Crystal record: CoNiSn (P-62m)

This crystal was modelled from PdNiSn (P-62m; itself a constructed crystal) by replacing Pd by Co.

We optimised the atoms and lattice with plane-wave r2SCAN in our DFT code, keeping the symmetry. For comparison we relaxed it with the hybrid HSE06 (our DFT code), PBEsol (our DFT code) and the machine-learned potential MACE-MPA-0.

Computing times, on virtual CPUs of a shared AMD EPYC server
Method | k-points | One run
r2SCAN (our DFT code) | 5×5×10 | 1.7 min on 1 CPU
PBEsol (our DFT code) | 5×5×10 | 64 s on 1 CPU
r2SCAN+rVV10 (our DFT code) | 5×5×10 | 47 s on 1 CPU
TASK (VASP) | 5×5×10 | not given
HSE06 (our DFT code) | 5×5×10 | 97 s on 6 CPUs
MACE-MPA-0 | n/a | under 1 s on 1 CPU
PBEsol+DMFT (w2dynamics) | 14×6×6 | not given
One run is the wall time to compute the 9-atom cell from scratch, at fixed geometry with those k-points, plus any analysis of its bands, orbitals and charges, which differs between methods. DMFT's k-points and times are for primitive cells, which can have fewer atoms, and one run covers its bands and all the iterations of its loop.

The properties listed below are for a state with no moment on Co or Ni. HSE06 tends to make a metal's bands too wide and its moments too large, so a GGA is often nearer to measurement. The density of states is a broadened average over interpolated bands, and can be 20% or more from the value at the Fermi level itself.

data_CoNiSn
_symmetry_space_group_name_H-M 'P-62m'
_symmetry_Int_Tables_number 189
_cell_length_a 7.031
_cell_length_b 7.031
_cell_length_c 2.888
_cell_angle_alpha 90
_cell_angle_beta 90
_cell_angle_gamma 120
loop_
_atom_site_label
_atom_site_fract_x
_atom_site_fract_y
_atom_site_fract_z
Ni1 0 0.2963 0
Co1 0 0.6308 0.5
Sn1 0 0 0.5
Sn2 0.3333 0.6667 0

Property | r2SCAN | HSE06 | PBEsol | MACE-MPA-0
Formation energy (eV/atom) | 0.266 | 0.353 | 0.073 | 0.099
Volume per atom (Å³) | 13.73 | 13.62 | 13.58 | 14.25
Bulk modulus (GPa) | n/a | n/a | n/a | 140
Density of states at E_F (states/eV per atom) | 0.96 | 0.39 | 1.06 | n/a

It has no band gap in r2SCAN, and the states at the Fermi level are mainly Co d and Ni d. It has none in HSE06 either. Dynamical mean-field theory (PBEsol+DMFT in w2dynamics; U = 7.3 eV and J = 0.88 eV on Co d; U = 8.5 eV and J = 0.93 eV on Ni d) describes the paramagnet at 600 K. Such results depend on U and J. The paramagnet is a Fermi liquid. It has a mass enhancement of 1.8 and no large unscreened d moment.

At 0 K, MACE-MPA-0 finds no imaginary vibration in a supercell of 36 atoms. In r2SCAN it is unstable against its elements.